Relaxed surfaces of Al17P18H3 (Cm)

Miller indices refer to the conventional cell with roughly a = 20.2 Å, b = 11.6 Å, c = 11.0 Å, beta = 144.7°. A slab's termination, or an adsorbate's site, needn't be the most stable one. Unless it was free, the lattice is the bulk crystal's, which may come from another functional.

A (010) slab (34 Al, 6 H and 36 P atoms), relaxed in r2SCAN with the first 26 atoms held:
76
Lattice="10.9955 0 0 5.4919 11.6572 0 0 0 24.7154" pbc="T T F"
P 14.995 11.654 10.061
P 12.249 5.825 11.669
Al 5.495 0 11.831
P 1.389 1.945 11.82
P 6.871 1.942 11.843
Al 10.952 3.831 11.825
Al 5.539 3.895 11.794
P 6.869 5.853 11.837
Al 10.958 7.815 11.832
P 6.87 9.711 11.834
Al 0.029 0.004 11.892
Al 5.449 7.786 11.923
P 12.365 9.716 11.862
H 13.099 5.906 12.792
Al 2.723 1.896 13.781
Al 8.25 1.942 13.781
P 4.244 3.727 13.781
P 9.612 3.887 13.781
H 3.506 4.929 13.781
Al 8.231 5.826 13.781
P 4.052 7.67 13.781
P 9.607 7.766 13.781
Al 13.809 9.637 13.781
Al 8.233 9.712 13.781
P 9.62 11.642 13.781
P 15.1 11.655 13.781
P 6.973 1.919 7.806
P 1.566 2.117 7.763
P 7.015 5.752 7.809
P 12.489 5.928 7.761
P 7.062 9.551 7.762
P 12.478 9.745 7.812
H 11.547 1.203 8.146
H 6.037 10.466 8.114
Al 5.85 0 8.419
Al 5.876 3.851 8.407
Al 11.399 4.005 8.378
Al 5.902 7.67 8.409
Al 11.357 7.826 8.403
H 15.74 11.643 8.864
Al 2.72 1.972 9.818
Al 8.177 1.953 9.83
Al 8.215 5.816 9.843
Al 13.739 5.872 9.76
Al 8.186 9.704 9.833
P 4.066 0.005 9.91
P 4.093 3.909 9.905
P 9.597 3.875 9.877
P 4.117 7.79 9.916
P 9.576 7.777 9.903
Al 13.667 9.689 9.851
H 12.868 5.907 14.669
P 6.854 1.925 15.717
P 1.324 1.952 15.712
P 6.826 5.858 15.703
Al 5.412 7.802 15.685
P 6.831 9.725 15.704
P 12.335 9.714 15.698
Al 10.887 3.849 15.819
Al 5.526 3.881 15.82
Al 10.884 7.836 15.824
Al 10.958 11.649 15.784
Al 16.442 11.654 15.776
P 12.181 5.842 15.903
Al 8.606 1.922 17.245
Al 3.117 1.952 17.203
Al 3.172 5.874 17.191
Al 8.576 5.851 17.23
Al 8.574 9.746 17.234
Al 14.107 9.713 17.208
P 4.231 0.019 17.804
P 4.224 3.903 17.781
P 9.67 3.889 17.837
P 4.27 7.799 17.784
P 9.668 7.803 17.846
P 15.231 11.649 17.811

A (010) slab (34 Al, 6 H and 36 P atoms), relaxed in r2SCAN:
76
Lattice="10.9955 0 0 5.4919 11.6572 0 0 0 23.9767" pbc="T T F"
H 15.566 11.62 5.902
P 14.234 11.641 6.375
P 4.193 0.046 6.99
P 4.184 3.866 6.989
P 9.725 3.861 6.975
P 9.757 7.721 6.952
P 4.181 7.77 6.964
Al 8.49 1.985 7.496
Al 13.932 9.647 7.481
Al 8.701 9.691 7.528
Al 3.083 5.809 7.576
Al 8.612 5.799 7.581
Al 3.013 1.961 7.675
H 6.286 10.85 8.917
Al 5.418 0.005 8.997
Al 10.997 3.797 8.99
Al 5.422 3.891 8.995
Al 5.39 7.749 8.987
Al 10.941 7.748 8.992
P 6.915 9.584 9.043
P 1.214 1.8 9.085
P 6.8 1.944 9.107
P 6.809 5.832 9.079
P 12.303 5.807 9.087
P 12.281 9.71 9.118
H 10.228 0.047 9.982
P 4.077 0.021 10.99
Al 2.637 1.947 10.958
P 4.083 3.872 11.001
P 9.567 3.887 10.953
Al 8.179 5.831 11.049
Al 13.724 5.821 11.004
P 4.092 7.772 11.006
P 9.563 7.774 10.965
Al 8.142 1.997 11.065
Al 13.631 9.647 11.074
Al 8.215 9.728 11.063
P 14.929 11.649 11.154
P 12.183 5.821 12.822
Al 5.433 0.003 12.928
Al 10.885 3.818 12.902
Al 5.469 3.899 12.914
Al 10.888 7.825 12.912
P 1.346 1.944 12.971
P 6.817 1.945 13.012
P 6.823 5.85 12.987
Al 5.383 7.775 13.019
P 6.829 9.7 12.976
P 12.313 9.716 13.024
Al 16.47 11.649 12.973
H 12.974 5.875 13.994
P 4.063 0.003 14.897
P 4.17 3.755 14.933
P 9.535 3.881 14.859
P 3.96 7.628 14.891
P 9.546 7.772 14.869
P 15.049 11.636 14.89
Al 2.644 1.92 14.989
Al 8.195 1.919 14.984
Al 8.164 5.834 14.98
Al 13.743 9.626 14.987
Al 8.168 9.719 14.981
H 3.54 5.021 15.06
Al 5.759 7.789 16.302
Al 5.955 3.863 16.449
Al 5.829 11.638 16.401
Al 11.358 11.628 16.396
Al 11.186 3.819 16.496
Al 11.236 7.814 16.481
P 1.435 1.941 17.012
P 7.011 1.892 17.024
P 6.939 5.874 16.987
P 6.93 9.695 16.987
P 12.471 9.69 17.001
P 11.488 5.812 17.601
H 12.82 5.792 18.074

A (100) slab (34 Al, 6 H and 36 P atoms), relaxed in r2SCAN with the first 26 atoms held:
76
Lattice="10.9955 0 0 0 11.6644 0 0 0 23.8132" pbc="T T F"
H 3.506 5.832 10.047
P 1.358 0 10.945
P 6.874 0 10.932
Al 8.241 1.949 10.947
P 1.253 3.72 10.943
Al 8.231 5.832 10.944
P 1.253 7.944 10.943
Al 8.241 9.715 10.947
Al 2.775 1.889 10.951
P 6.869 3.888 10.972
H 2.103 4.844 11.025
H 2.103 6.821 11.025
P 6.869 7.776 10.972
Al 2.775 9.775 10.951
Al 5.469 0 12.843
P 4.052 5.832 12.789
Al 0.001 0 12.889
P 9.617 1.938 12.889
P 4.135 1.961 12.892
Al 10.958 3.883 12.933
Al 5.449 3.975 12.904
P 9.607 5.832 12.884
Al 5.449 7.69 12.904
Al 10.958 7.781 12.933
P 4.135 9.703 12.892
P 9.617 9.727 12.889
P 1.267 0 6.918
P 6.742 0 6.891
P 1.262 3.874 6.909
P 6.784 3.881 6.902
P 1.262 7.79 6.909
P 6.784 7.784 6.902
Al 2.387 1.936 7.509
Al 7.875 1.927 7.483
Al 2.342 5.832 7.467
Al 7.886 5.832 7.493
Al 2.387 9.729 7.509
Al 7.875 9.738 7.483
P 4.255 5.832 8.838
Al 0.034 0 8.937
Al 5.541 0 8.931
Al 5.592 3.855 8.947
Al 10.987 3.875 8.898
Al 5.592 7.81 8.947
Al 10.987 7.789 8.898
P 4.166 1.946 9.009
P 9.637 1.929 9.001
P 9.65 5.832 9.009
P 4.166 9.719 9.009
P 9.637 9.735 9.001
P 7.005 0 14.676
P 1.421 0 14.799
P 1.403 3.908 14.803
P 6.889 3.886 14.827
Al 2.837 5.832 14.812
P 1.403 7.757 14.803
P 6.889 7.779 14.827
Al 2.772 1.966 14.879
Al 8.307 1.976 14.901
Al 8.257 5.832 14.907
Al 2.772 9.698 14.879
Al 8.307 9.689 14.901
H 6.249 0 15.866
Al 10.641 0 16.307
Al 10.633 3.897 16.321
Al 5.08 3.961 16.317
Al 5.08 7.703 16.317
Al 10.633 7.767 16.321
H 4.918 1.142 16.531
H 4.918 10.522 16.531
P 9.535 1.945 16.91
P 3.926 2.07 16.933
P 3.925 5.832 16.928
P 9.511 5.832 16.91
P 3.926 9.595 16.933
P 9.535 9.72 16.91

A (20-1) slab (34 Al, 6 H and 36 P atoms), relaxed in r2SCAN with the first 47 atoms held:
76
Lattice="8.6906 0 0 -0.8628 8.6477 0 0 0 34.7613" pbc="T T F"
Al 3.475 4.721 11.832
Al 0.919 1.848 11.873
Al 6.08 7.55 11.873
P 2.624 0.247 12.242
P 7.843 6.012 12.242
P 5.208 3.152 12.263
Al 4.342 1.307 13.493
Al 6.959 4.197 13.493
Al 0.868 7.081 13.485
P -0.003 2.617 13.91
P 2.604 5.509 13.903
P 5.224 8.391 13.91
Al 1.756 3.648 15.105
Al 4.372 6.538 15.105
Al 7.823 0.785 15.158
P 3.496 2.114 15.567
P 6.072 4.959 15.567
P 0.005 7.862 15.561
Al 2.566 0.316 16.797
Al 7.768 6.063 16.797
Al 5.187 3.171 16.907
P 0.72 4.366 17.12
P 3.555 7.498 17.12
P 6.948 1.577 17.215
H 1.797 4.906 17.854
H 3.124 6.372 17.854
Al -0.023 2.569 18.494
Al 5.269 8.415 18.494
P 1.757 1.055 18.897
P 4.259 4.011 18.866
P 6.953 6.794 18.897
H 2.248 5.832 19.54
Al 3.532 2.164 20.08
Al 6.025 4.919 20.08
Al -0.033 7.897 20.124
P 5.212 0.523 20.545
P 7.825 3.409 20.545
P 1.675 6.35 20.72
Al 6.95 1.576 21.778
Al 0.864 4.405 21.82
Al 3.53 7.351 21.82
P 8.682 0.008 22.21
P 2.626 2.867 22.188
P 5.236 5.75 22.188
Al 1.742 1.052 23.44
Al 4.342 3.936 23.432
Al 6.954 6.81 23.44
P 3.664 4.55 7.245
Al 2.388 5.705 8.689
P 4.547 1.09 8.799
Al 3.195 2.876 8.779
P 7.194 4.015 8.799
Al 5.283 5.183 8.779
P 0.757 7.182 8.902
H 8.267 0.383 9.484
Al 6.061 2.381 10.14
Al -0.095 5.323 10.125
Al 2.522 8.214 10.125
P 1.761 3.683 10.506
P 4.338 6.53 10.506
P 7.774 0.83 10.731
P 6.089 2.355 23.861
P -0.022 5.199 23.852
P 2.652 8.153 23.852
Al 1.93 6.119 24.66
Al 5.311 0.452 25.153
Al 7.905 3.318 25.153
P 0.819 1.646 25.508
P 6.271 7.669 25.508
P 3.505 4.694 25.611
Al 2.787 2.501 26.211
Al 5.616 5.626 26.211
P 4.224 1.003 27.189
P 7.249 4.345 27.189
H 5.227 1.916 27.609
H 6.44 3.256 27.609

A (11-1) slab (34 Al, 6 H and 36 P atoms), relaxed in r2SCAN with the first 26 atoms held:
76
Lattice="8.6906 0 0 -2.6114 11.3676 0 0 0 28.1364" pbc="T T F"
Al 4.352 0.995 12.004
Al 3.456 4.739 11.998
Al 2.558 8.613 11.996
P 4.273 6.967 12.134
P 5.224 3.189 12.317
P 3.479 10.773 12.328
Al 0.06 5.99 13.233
Al -0.829 9.789 13.239
Al 0.869 2.195 13.266
H 4.704 7.064 13.474
P 2.62 0.613 13.585
P 1.756 4.379 13.603
P 0.875 8.181 13.609
Al 6.072 3.34 14.527
Al 4.298 11.008 14.538
H 6.031 6.355 14.757
H 5.58 8.277 14.763
P 7.831 1.795 14.851
P 7.108 5.451 14.874
P 6.153 9.561 14.881
Al 3.486 0.796 15.796
Al 2.641 4.686 15.816
Al 1.803 8.308 15.824
P 3.568 6.806 16.03
P 4.332 3.001 16.093
P 2.592 10.555 16.117
P 1.077 2.303 7.085
P 0.216 6.026 7.107
P -0.629 9.764 7.085
H 0.192 1.208 7.301
H -1.908 10.357 7.282
Al -0.505 3.899 7.489
Al -1.352 7.636 7.477
P 4.496 11.014 8.391
P 6.11 3.356 8.474
P 5.225 7.219 8.45
Al 4.539 5.027 8.733
Al 3.651 8.943 8.749
Al 5.424 1.124 8.751
Al 1.695 2.381 9.364
Al 0.863 6.179 9.377
Al -0.038 9.964 9.368
P 3.416 0.79 9.798
P 2.568 4.565 9.788
P 1.689 8.37 9.786
Al 6.146 7.403 10.742
Al 5.188 11.17 10.708
Al 6.981 3.583 10.794
P 0.025 1.989 11.018
P -0.834 5.784 11.007
P -1.723 9.598 11.013
Al 0.038 1.995 17.066
Al -0.787 5.799 17.116
Al -1.681 9.599 17.118
P 1.781 0.425 17.382
P 0.913 4.172 17.359
P 0.035 7.996 17.375
Al 5.268 3.206 18.296
Al 4.299 6.984 18.277
Al 3.398 10.741 18.395
P 6.946 1.571 18.575
P 6.078 5.405 18.583
P 5.192 9.177 18.578
Al 1.731 4.459 19.639
Al 2.682 0.494 19.665
Al 0.938 8.252 19.686
P 3.445 2.78 19.755
P 2.619 6.604 19.841
P 1.827 10.389 20.044
Al -0.358 1.904 20.437
Al -1.231 5.726 20.458
Al -2.131 9.477 20.46
H 3.998 2.92 21.05
P 0.961 0.216 21.272
P 0.082 4.01 21.273
P -0.779 7.813 21.292
